Relaxed structures from a DFT study of Cl substituting for Si at the coincidence interface of B20 CoSi(001) with Ti-terminated TiN(111)

They can include metastable forms and reference structures, such as a clean host or a free molecule. Learned potentials proposed many of the starting structures, and made any amorphous part.

A periodic cell (ClCo72N45Si71Ti60), relaxed in r2SCAN with the first 54 atoms held:
249
Lattice="8.7644 0 0 -4.3822 13.1466 0 -0.7296 0.1152 23.0593" pbc="T T T"
N 1.45 0.997 18.618
N 7.294 0.954 18.637
N 2.917 3.534 18.581
N 0.014 3.611 18.566
N 5.823 3.569 18.634
N -1.472 6.168 18.585
N 1.44 6.208 18.599
N 4.365 6.162 18.616
N 4.38 0.949 18.683
N -2.945 8.817 18.679
N -0.006 8.824 18.674
N 2.901 8.774 18.662
N -1.475 11.44 18.699
N -4.361 11.509 18.673
N 1.457 11.472 18.734
Ti 2.895 5.268 19.647
Ti -1.435 2.768 19.661
Ti -1.472 7.897 19.737
Ti 2.973 10.552 19.706
Ti 0.004 0.122 19.779
Ti 2.877 0.099 19.753
Ti 4.371 2.693 19.843
Ti 1.453 2.789 19.82
Ti 5.835 5.296 19.815
Ti -0.015 5.352 19.8
Ti 4.337 7.865 19.83
Ti -2.953 10.542 19.849
Ti 1.444 7.903 19.906
Ti -0.01 10.596 19.942
Ti 1.472 13.241 19.915
Co -0.924 4.048 21.729
Co 3.558 4.154 21.725
Si 2.731 1.835 21.796
Si -1.687 6.347 21.818
Si 2.69 6.474 21.803
Si 6.923 1.785 21.872
Co -0.784 8.612 21.863
Co 3.519 8.699 21.856
Co -0.718 12.825 21.891
Co 3.406 12.785 21.879
Si -1.666 10.73 22
Si 2.469 10.727 22.034
Si 1.313 4.169 22.196
Si -3.056 12.839 22.184
Si 5.69 4.057 22.405
Si -3.041 8.518 22.393
Co 0.435 1.923 22.494
Co 0.453 6.366 22.608
Co 4.849 6.366 22.59
Si 1.326 8.508 22.609
Co 4.795 1.92 22.721
Co -3.926 10.729 22.677
Si 1.307 12.811 22.71
Co 0.402 10.696 22.89
Co -1.026 5.256 0.843
Co 3.338 5.263 0.802
Co 3.315 0.841 0.852
Co 7.767 0.88 0.941
Si -0.124 3.107 0.877
Si 4.195 3.129 0.887
Si -0.152 7.5 0.946
Si 4.254 7.519 0.93
Co -1.056 9.616 0.972
Co 3.357 9.652 1.012
Si -0.189 11.89 1.05
Si 4.26 11.873 1.019
Si 1.217 0.922 1.692
Si 1.22 5.291 1.669
Si 5.594 5.299 1.665
Si 5.581 0.932 1.776
Co 2.087 3.052 1.759
Co 6.488 3.062 1.777
Co -2.294 7.442 1.802
Co 2.1 7.439 1.808
Si -3.17 9.689 1.768
Si 1.212 9.674 1.861
Co -2.3 11.831 1.868
Co 2.099 11.836 1.901
Co -0.099 3.986 3.034
Co 4.276 3.989 3.026
Si 3.392 1.754 3.114
Si 7.794 1.759 3.135
Si -0.974 6.116 3.094
Si 3.413 6.12 3.087
Co -0.114 8.349 3.108
Co 4.282 8.363 3.1
Co -0.112 12.768 3.135
Co 4.29 12.771 3.128
Si -0.984 10.511 3.187
Si 3.42 10.522 3.2
Si 2.033 3.938 3.9
Si 6.421 3.94 3.902
Co 1.172 1.797 3.992
Co 5.541 1.8 3.994
Co 1.163 6.177 3.963
Co 5.545 6.175 3.958
Si -2.339 8.319 3.953
Si 2.045 8.317 3.961
Co -3.212 10.564 4.04
Co 1.16 10.568 4.049
Si -2.351 12.709 3.986
Si 2.036 12.714 4
Co -1.024 5.261 5.233
Co 3.354 5.258 5.222
Co 3.356 0.885 5.282
Co 7.744 0.889 5.288
Si -0.156 3.116 5.293
Si 4.222 3.118 5.286
Si -0.149 7.501 5.327
Si 4.243 7.509 5.31
Co -1.026 9.647 5.314
Co 3.358 9.649 5.31
Si -0.155 11.888 5.376
Si 4.236 11.891 5.368
Si 1.217 5.315 6.096
Si 5.614 5.303 6.079
Si 1.214 0.933 6.157
Si 5.612 0.929 6.155
Co 2.086 3.068 6.162
Co 6.48 3.057 6.151
Co -2.286 7.462 6.178
Co 2.082 7.476 6.169
Si -3.15 9.707 6.178
Si 1.221 9.711 6.182
Co -2.289 11.83 6.248
Co 2.099 11.839 6.235
Co -0.111 4.004 7.383
Co 4.294 3.998 7.39
Si 3.41 6.152 7.409
Si 3.409 1.751 7.51
Si -0.968 6.137 7.519
Co -0.091 8.388 7.474
Co 4.305 8.396 7.456
Co -4.462 12.768 7.485
Co -0.07 12.764 7.498
Si 7.827 1.782 7.626
Si -0.964 10.53 7.612
Si 3.434 10.544 7.596
Si 1.945 3.925 8.298
Si 6.468 3.964 8.268
Co 1.143 6.231 8.32
Co 5.559 6.185 8.26
Si -2.302 8.318 8.343
Si 2.057 8.348 8.321
Co 1.189 1.782 8.383
Co 5.594 1.809 8.355
Co 1.18 10.576 8.43
Si -2.355 12.695 8.39
Si 2.073 12.707 8.382
Co -3.209 10.565 8.47
Co 3.348 5.278 9.438
Co 3.379 0.864 9.634
Si 4.22 3.142 9.628
Co -0.993 5.273 9.705
Si 4.292 7.476 9.701
Co 3.413 9.603 9.711
Co 7.782 0.72 9.764
Co -0.968 9.581 9.753
Si -0.121 11.882 9.947
Si -0.085 7.456 9.968
Si 4.273 11.742 10.171
Si 5.367 5.273 10.332
Si 1.354 5.363 10.385
Si 1.295 0.935 10.514
Si 5.519 1 10.471
Co 2.257 3.128 10.485
Co 6.231 3.201 10.495
Co -2.311 7.262 10.491
Co 2.212 7.418 10.469
Si -3.124 9.473 10.543
Si 1.269 9.609 10.527
Co -2.249 11.778 10.625
Co 2.02 11.878 10.632
Cl -0.393 3.387 10.814
Ti 4.395 2.673 12.437
Ti 2.902 5.324 12.434
Ti 4.367 8.018 12.44
Ti 2.908 0.073 12.523
Ti -0.035 5.397 12.528
Ti -1.509 8.052 12.535
Ti -0.009 10.627 12.533
Ti -4.394 13.136 12.519
Ti 1.437 2.647 12.613
Ti 1.44 8.026 12.612
Ti 2.909 10.577 12.56
Ti 7.259 2.614 12.695
Ti 5.88 5.365 12.671
Ti -2.948 10.657 12.707
Ti 1.485 13.155 12.697
N 4.369 4.443 13.634
N 2.918 1.82 13.681
N -1.45 4.416 13.706
N 1.438 4.469 13.666
N -0.03 7.115 13.689
N 2.911 7.099 13.674
N 5.821 7.148 13.702
N -1.479 9.758 13.736
N -0.02 12.35 13.726
N -0.014 1.784 13.754
N 5.794 1.803 13.768
N 4.358 9.711 13.752
N 1.449 9.755 13.771
N 2.927 12.308 13.791
N -2.927 12.388 13.773
Ti 1.438 0.945 14.939
Ti 4.355 0.954 14.944
Ti -0.022 3.603 14.942
Ti 2.926 3.592 14.865
Ti 5.808 3.571 14.917
Ti -1.472 6.213 14.912
Ti 1.452 6.206 14.867
Ti 4.352 6.208 14.874
Ti -2.94 8.838 14.942
Ti -0.025 8.841 14.932
Ti 2.914 8.832 14.935
Ti 7.307 0.934 14.973
Ti 1.433 11.447 14.966
Ti -1.446 11.475 14.962
Ti 4.359 11.478 14.989
N 2.913 5.336 16.128
N 1.463 2.71 16.158
N 4.364 2.7 16.157
N 7.286 2.702 16.17
N 5.822 5.34 16.151
N -0.009 5.351 16.151
N -1.478 7.966 16.184
N 1.443 7.967 16.183
N 4.366 7.958 16.174
N -2.928 10.585 16.221
N -0.014 10.582 16.226
N 2.907 10.574 16.213
N -4.389 13.213 16.211
N -1.463 13.21 16.204
N 1.436 13.206 16.219
Ti 0.008 1.825 17.41
Ti 2.914 1.83 17.42
Ti 5.822 1.814 17.426
Ti 1.441 4.446 17.357
Ti 4.389 4.442 17.402
Ti -1.483 4.469 17.407
Ti -0.004 7.084 17.417
Ti 2.904 7.089 17.415
Ti 5.816 7.077 17.424
Ti -2.933 12.324 17.432
Ti -1.468 9.724 17.483
Ti 1.435 9.718 17.483
Ti 4.373 9.706 17.468
Ti 0.004 12.326 17.511
Ti 2.905 12.353 17.473

A periodic cell (ClCo72N45Si71Ti60), relaxed in r2SCAN with the first 54 atoms held:
249
Lattice="8.7644 0 0 -4.3822 13.1466 0 -0.7296 0.1152 23.0593" pbc="T T T"
N 1.45 0.997 18.618
N 7.294 0.954 18.637
N 2.917 3.534 18.581
N 0.014 3.611 18.566
N 5.823 3.569 18.634
N -1.472 6.168 18.585
N 1.44 6.208 18.599
N 4.365 6.162 18.616
N 4.38 0.949 18.683
N -2.945 8.817 18.679
N -0.006 8.824 18.674
N 2.901 8.774 18.662
N -1.475 11.44 18.699
N -4.361 11.509 18.673
N 1.457 11.472 18.734
Ti 2.895 5.268 19.647
Ti -1.435 2.768 19.661
Ti -1.472 7.897 19.737
Ti 2.973 10.552 19.706
Ti 0.004 0.122 19.779
Ti 2.877 0.099 19.753
Ti 4.371 2.693 19.843
Ti 1.453 2.789 19.82
Ti 5.835 5.296 19.815
Ti -0.015 5.352 19.8
Ti 4.337 7.865 19.83
Ti -2.953 10.542 19.849
Ti 1.444 7.903 19.906
Ti -0.01 10.596 19.942
Ti 1.472 13.241 19.915
Co -0.924 4.048 21.729
Co 3.558 4.154 21.725
Si 2.731 1.835 21.796
Si -1.687 6.347 21.818
Si 2.69 6.474 21.803
Si 6.923 1.785 21.872
Co -0.784 8.612 21.863
Co 3.519 8.699 21.856
Co -0.718 12.825 21.891
Co 3.406 12.785 21.879
Si -1.666 10.73 22
Si 2.469 10.727 22.034
Si 1.313 4.169 22.196
Si -3.056 12.839 22.184
Si 5.69 4.057 22.405
Si -3.041 8.518 22.393
Co 0.435 1.923 22.494
Co 0.453 6.366 22.608
Co 4.849 6.366 22.59
Si 1.326 8.508 22.609
Co 4.795 1.92 22.721
Co -3.926 10.729 22.677
Si 1.307 12.811 22.71
Co 0.402 10.696 22.89
Co -1.029 5.256 0.843
Co 3.336 5.263 0.802
Co 3.312 0.841 0.852
Co 7.764 0.881 0.941
Si -0.126 3.107 0.876
Si 4.193 3.129 0.886
Si -0.155 7.499 0.947
Si 4.251 7.52 0.931
Co -1.06 9.616 0.973
Co 3.353 9.652 1.013
Si -0.192 11.889 1.05
Si 4.256 11.872 1.019
Si 1.213 0.92 1.691
Si 1.217 5.292 1.669
Si 5.591 5.301 1.665
Si 5.578 0.93 1.775
Co 2.084 3.052 1.757
Co 6.485 3.063 1.777
Co -2.298 7.443 1.804
Co 2.097 7.44 1.808
Si -3.175 9.689 1.77
Si 1.208 9.673 1.862
Co -2.306 11.829 1.868
Co 2.094 11.834 1.901
Co -0.105 3.987 3.033
Co 4.272 3.991 3.024
Si 3.386 1.752 3.111
Si 7.789 1.758 3.132
Si -0.981 6.116 3.096
Si 3.409 6.122 3.088
Co -0.121 8.35 3.11
Co 4.276 8.364 3.102
Co -0.119 12.767 3.134
Co 4.282 12.769 3.127
Si -0.992 10.511 3.189
Si 3.412 10.521 3.203
Si 2.03 3.939 3.892
Si 6.417 3.944 3.902
Co 1.163 1.796 3.987
Co 5.539 1.799 3.989
Co 1.157 6.176 3.96
Co 5.539 6.177 3.961
Si -2.348 8.318 3.956
Si 2.036 8.316 3.965
Co -3.222 10.565 4.048
Si -2.361 12.707 3.984
Si 2.028 12.71 4
Co 1.151 10.566 4.053
Co -1.027 5.263 5.24
Co 3.352 5.26 5.219
Co 3.344 0.883 5.278
Co 7.74 0.886 5.285
Si -0.16 3.12 5.288
Si 4.221 3.119 5.27
Si -0.16 7.498 5.325
Si 4.236 7.512 5.322
Co -1.048 9.648 5.315
Co 3.348 9.647 5.316
Si -0.168 11.885 5.376
Si 4.224 11.89 5.38
Si 5.6 0.93 6.144
Co 2.082 3.049 6.131
Si 1.211 5.309 6.086
Si 5.615 5.311 6.085
Si 1.198 0.928 6.159
Co 6.482 3.059 6.151
Co -2.298 7.464 6.186
Co 2.074 7.478 6.175
Si -3.167 9.708 6.196
Si 1.212 9.709 6.189
Co -2.306 11.842 6.246
Co 2.084 11.846 6.239
Co -0.105 3.99 7.397
Co 4.306 3.982 7.372
Si 3.409 6.148 7.416
Co -0.112 8.386 7.444
Si 3.397 1.752 7.502
Co 4.284 8.395 7.476
Co -0.084 12.775 7.491
Co 4.27 12.782 7.511
Si 7.796 1.765 7.588
Si -0.949 6.161 7.557
Si -0.986 10.534 7.603
Si 3.391 10.531 7.598
Si 2.022 3.917 8.214
Co 5.589 1.805 8.343
Si 6.464 3.966 8.267
Co 1.192 6.138 8.278
Co 5.549 6.168 8.27
Co 1.132 1.83 8.429
Si -2.289 8.323 8.373
Si 1.961 8.294 8.377
Co 1.153 10.594 8.42
Si -2.379 12.709 8.383
Si 2.066 12.726 8.401
Co -3.26 10.6 8.464
Co 3.361 5.213 9.442
Co 3.345 0.871 9.617
Si 4.259 3.121 9.64
Co -0.958 5.138 9.678
Si 4.202 7.451 9.688
Co 3.344 9.602 9.708
Co -1.043 9.767 9.749
Co 7.737 0.874 9.851
Si -0.161 11.912 9.945
Si 4.218 11.792 10.123
Si -0.111 3.063 10.197
Si 1.332 5.121 10.323
Si 5.396 5.216 10.326
Si 5.469 1.006 10.48
Co 2.24 3.065 10.46
Co 6.341 3.154 10.488
Co -2.507 7.324 10.479
Co 2.189 7.313 10.472
Si -3.21 9.514 10.516
Si 1.218 9.635 10.504
Si 1.277 0.94 10.551
Co -2.32 11.811 10.635
Co 1.997 11.895 10.619
Cl -0.391 7.084 10.832
Ti 4.39 2.677 12.441
Ti 2.894 5.34 12.417
Ti 4.362 8.016 12.441
Ti 2.908 0.088 12.513
Ti -0.016 5.331 12.53
Ti -0.015 10.627 12.534
Ti -4.392 13.144 12.53
Ti 1.416 2.675 12.601
Ti 7.311 2.667 12.586
Ti 1.427 8.021 12.611
Ti -1.531 8.052 12.632
Ti 2.91 10.58 12.554
Ti 5.875 5.355 12.677
Ti -2.941 10.659 12.703
Ti 1.484 13.161 12.695
N 4.372 4.446 13.63
N -0.014 1.778 13.741
N 2.923 1.826 13.677
N 5.833 1.82 13.726
N -1.447 4.417 13.702
N 1.455 4.473 13.673
N -0.024 7.092 13.745
N 2.905 7.098 13.678
N 5.808 7.134 13.726
N -0.019 12.357 13.725
N 4.357 9.715 13.754
N -1.479 9.763 13.754
N 1.449 9.754 13.761
N 2.93 12.31 13.784
N -2.926 12.388 13.772
Ti 1.457 0.949 14.934
Ti 4.365 0.961 14.944
Ti -0.021 3.588 14.936
Ti 2.936 3.587 14.854
Ti 5.828 3.555 14.895
Ti -1.48 6.194 14.927
Ti 1.461 6.197 14.883
Ti 4.351 6.212 14.878
Ti 2.911 8.831 14.929
Ti 7.308 0.936 14.956
Ti -2.946 8.843 14.96
Ti -0.021 8.86 14.956
Ti 1.441 11.448 14.958
Ti -1.444 11.479 14.959
Ti 4.358 11.479 14.988
N 2.913 5.332 16.13
N 1.467 2.708 16.156
N 4.371 2.7 16.152
N 7.289 2.699 16.161
N -0.008 5.342 16.151
N 5.82 5.335 16.154
N -1.478 7.964 16.191
N 1.445 7.967 16.185
N 4.363 7.958 16.178
N -2.927 10.589 16.222
N -0.012 10.586 16.226
N 2.908 10.577 16.212
N -4.387 13.218 16.201
N -1.457 13.214 16.2
N 1.442 13.21 16.211
Ti 0.007 1.822 17.407
Ti 2.915 1.83 17.419
Ti 5.825 1.814 17.423
Ti 1.442 4.442 17.358
Ti 4.39 4.441 17.398
Ti -1.482 4.468 17.407
Ti -0.003 7.083 17.419
Ti 2.905 7.093 17.422
Ti 5.815 7.079 17.433
Ti -2.933 12.326 17.431
Ti -1.468 9.725 17.49
Ti 1.437 9.72 17.485
Ti 4.371 9.708 17.468
Ti 0.005 12.328 17.502
Ti 2.905 12.356 17.473

A periodic cell (ClCo72N45Si71Ti60), relaxed in r2SCAN with the first 54 atoms held:
249
Lattice="8.7644 0 0 -4.3822 13.1466 0 -0.7296 0.1152 23.0593" pbc="T T T"
N 1.45 0.997 18.618
N 7.294 0.954 18.637
N 2.917 3.534 18.581
N 0.014 3.611 18.566
N 5.823 3.569 18.634
N -1.472 6.168 18.585
N 1.44 6.208 18.599
N 4.365 6.162 18.616
N 4.38 0.949 18.683
N -2.945 8.817 18.679
N -0.006 8.824 18.674
N 2.901 8.774 18.662
N -1.475 11.44 18.699
N -4.361 11.509 18.673
N 1.457 11.472 18.734
Ti 2.895 5.268 19.647
Ti -1.435 2.768 19.661
Ti -1.472 7.897 19.737
Ti 2.973 10.552 19.706
Ti 0.004 0.122 19.779
Ti 2.877 0.099 19.753
Ti 4.371 2.693 19.843
Ti 1.453 2.789 19.82
Ti 5.835 5.296 19.815
Ti -0.015 5.352 19.8
Ti 4.337 7.865 19.83
Ti -2.953 10.542 19.849
Ti 1.444 7.903 19.906
Ti -0.01 10.596 19.942
Ti 1.472 13.241 19.915
Co -0.924 4.048 21.729
Co 3.558 4.154 21.725
Si 2.731 1.835 21.796
Si -1.687 6.347 21.818
Si 2.69 6.474 21.803
Si 6.923 1.785 21.872
Co -0.784 8.612 21.863
Co 3.519 8.699 21.856
Co -0.718 12.825 21.891
Co 3.406 12.785 21.879
Si -1.666 10.73 22
Si 2.469 10.727 22.034
Si 1.313 4.169 22.196
Si -3.056 12.839 22.184
Si 5.69 4.057 22.405
Si -3.041 8.518 22.393
Co 0.435 1.923 22.494
Co 0.453 6.366 22.608
Co 4.849 6.366 22.59
Si 1.326 8.508 22.609
Co 4.795 1.92 22.721
Co -3.926 10.729 22.677
Si 1.307 12.811 22.71
Co 0.402 10.696 22.89
Co -1.024 5.247 0.842
Co 3.339 5.255 0.8
Co 3.317 0.832 0.852
Co 7.77 0.872 0.941
Si -0.123 3.098 0.876
Si 4.195 3.12 0.887
Si -0.151 7.492 0.946
Si 4.255 7.512 0.93
Co -1.054 9.608 0.972
Co 3.359 9.645 1.012
Si 4.261 11.864 1.021
Si -0.188 11.882 1.052
Si 1.218 0.905 1.692
Si 1.222 5.277 1.666
Si 5.596 5.285 1.663
Si 5.582 0.916 1.776
Co 2.088 3.034 1.758
Co 6.491 3.046 1.777
Co -2.29 7.429 1.802
Co 2.104 7.426 1.807
Si -3.168 9.676 1.768
Si 1.215 9.661 1.86
Co -2.298 11.815 1.871
Co 2.102 11.821 1.903
Co -0.096 3.966 3.033
Co 4.279 3.968 3.026
Si 3.392 1.729 3.115
Si 7.796 1.737 3.135
Si -0.97 6.097 3.091
Si 3.417 6.101 3.085
Co -0.107 8.331 3.108
Co 4.287 8.345 3.101
Co -0.107 12.746 3.141
Co 4.293 12.749 3.133
Si -0.979 10.492 3.191
Si 3.423 10.502 3.206
Si 2.037 3.911 3.893
Si 6.424 3.914 3.9
Co 1.173 1.768 3.993
Co 5.545 1.769 3.997
Co 5.549 6.148 3.954
Co 1.169 6.152 3.957
Si -2.334 8.294 3.953
Si 2.052 8.294 3.963
Co -3.207 10.536 4.045
Si -2.351 12.679 3.992
Si 2.038 12.682 4.007
Co 1.167 10.541 4.057
Co -1.013 5.23 5.228
Co 3.359 5.227 5.218
Co 3.358 0.845 5.287
Co 7.746 0.854 5.287
Si -0.152 3.087 5.289
Si 4.225 3.084 5.275
Si -0.138 7.472 5.32
Si 4.248 7.476 5.308
Co -1.016 9.615 5.313
Co 3.368 9.618 5.319
Si -0.147 11.852 5.391
Si 4.24 11.853 5.38
Co 2.087 3.024 6.141
Co 6.487 3.024 6.143
Si 1.219 5.279 6.083
Si 5.619 5.266 6.071
Si 1.214 0.894 6.164
Si 5.61 0.888 6.158
Co -2.277 7.412 6.164
Co 2.096 7.431 6.168
Si -3.141 9.661 6.182
Si 1.242 9.674 6.192
Co -2.284 11.8 6.258
Co 2.108 11.804 6.253
Co -0.09 3.961 7.401
Co 4.301 3.951 7.375
Si 3.425 6.107 7.421
Si 3.389 1.699 7.506
Si -0.955 6.095 7.502
Co -0.065 8.332 7.466
Co 4.318 8.326 7.454
Co -4.472 12.743 7.487
Co -0.066 12.722 7.52
Si 7.8 1.726 7.584
Si -0.944 10.479 7.607
Si 3.466 10.512 7.655
Si 2.017 3.895 8.231
Co 5.575 1.78 8.338
Si 6.468 3.911 8.257
Co 5.575 6.123 8.27
Co 1.159 6.163 8.312
Si -2.279 8.236 8.33
Si 2.068 8.267 8.333
Co 1.133 1.807 8.427
Co -3.149 10.428 8.428
Co 1.212 10.513 8.44
Si -2.422 12.624 8.432
Si 2.113 12.69 8.425
Co 3.345 5.194 9.459
Co 3.335 0.836 9.618
Si 4.239 3.086 9.63
Co -0.978 5.163 9.648
Co 3.417 9.409 9.713
Co -0.934 9.491 9.735
Co 7.705 1.005 9.838
Si 4.28 7.34 9.755
Si -0.147 11.846 9.872
Si -0.078 7.36 9.967
Si -0.122 3.101 10.2
Si 1.274 5.155 10.348
Si 5.414 5.157 10.312
Si 5.455 0.983 10.489
Co 2.226 3.079 10.465
Co 6.325 3.129 10.483
Co -2.273 7.153 10.507
Co 2.153 7.256 10.519
Si -3.057 9.332 10.51
Si 1.268 9.546 10.524
Si 1.277 0.983 10.556
Co -2.199 11.691 10.58
Co 1.91 11.883 10.622
Cl 4.115 11.642 10.927
Ti 4.386 2.695 12.443
Ti 2.911 5.342 12.424
Ti 4.356 8.013 12.444
Ti 2.902 0.101 12.504
Ti -0.041 5.406 12.491
Ti -1.51 8.055 12.534
Ti -0.022 10.635 12.521
Ti -0.001 0.104 12.632
Ti 1.42 2.723 12.613
Ti 7.302 2.679 12.583
Ti 1.447 8.033 12.626
Ti 2.842 10.557 12.631
Ti 5.89 5.38 12.653
Ti -2.956 10.649 12.688
Ti 1.466 13.178 12.729
N 4.378 4.463 13.633
N 2.918 1.843 13.676
N 5.828 1.841 13.735
N -1.448 4.437 13.688
N 1.446 4.505 13.665
N -0.03 7.12 13.685
N 2.911 7.107 13.69
N 5.82 7.159 13.701
N 4.35 9.733 13.747
N -1.489 9.765 13.731
N -0.036 12.361 13.724
N -0.016 1.837 13.765
N 1.406 9.752 13.805
N 2.918 12.325 13.8
N -2.934 12.396 13.769
Ti 1.466 0.967 14.943
Ti 4.354 0.972 14.947
Ti -0.024 3.609 14.922
Ti 2.935 3.607 14.861
Ti 5.823 3.572 14.892
Ti -1.474 6.22 14.903
Ti 1.451 6.213 14.872
Ti 4.355 6.217 14.874
Ti -2.952 8.848 14.943
Ti 2.913 8.84 14.946
Ti -0.037 8.859 14.943
Ti -1.462 11.493 14.948
Ti 7.304 0.96 14.981
Ti 1.422 11.467 14.981
Ti 4.349 11.495 15.013
N 2.913 5.343 16.128
N 5.824 5.346 16.146
N -0.01 5.356 16.149
N -0.006 0.084 16.209
N 1.465 2.723 16.158
N 4.369 2.712 16.152
N 7.285 2.72 16.166
N -1.484 7.968 16.183
N 1.436 7.972 16.187
N 4.364 7.961 16.176
N -2.93 10.591 16.219
N -0.025 10.591 16.227
N 2.901 10.582 16.22
N -1.459 13.219 16.205
N 1.436 13.22 16.219
Ti 0.007 1.829 17.406
Ti 2.915 1.835 17.418
Ti 5.823 1.818 17.42
Ti 4.391 4.445 17.4
Ti -1.482 4.474 17.403
Ti 1.442 4.451 17.359
Ti -0.006 7.085 17.419
Ti 2.903 7.092 17.416
Ti 5.816 7.081 17.423
Ti -2.935 12.331 17.429
Ti -1.471 9.727 17.482
Ti 1.434 9.719 17.485
Ti 4.372 9.71 17.47
Ti 0.002 12.332 17.507
Ti 2.903 12.358 17.478
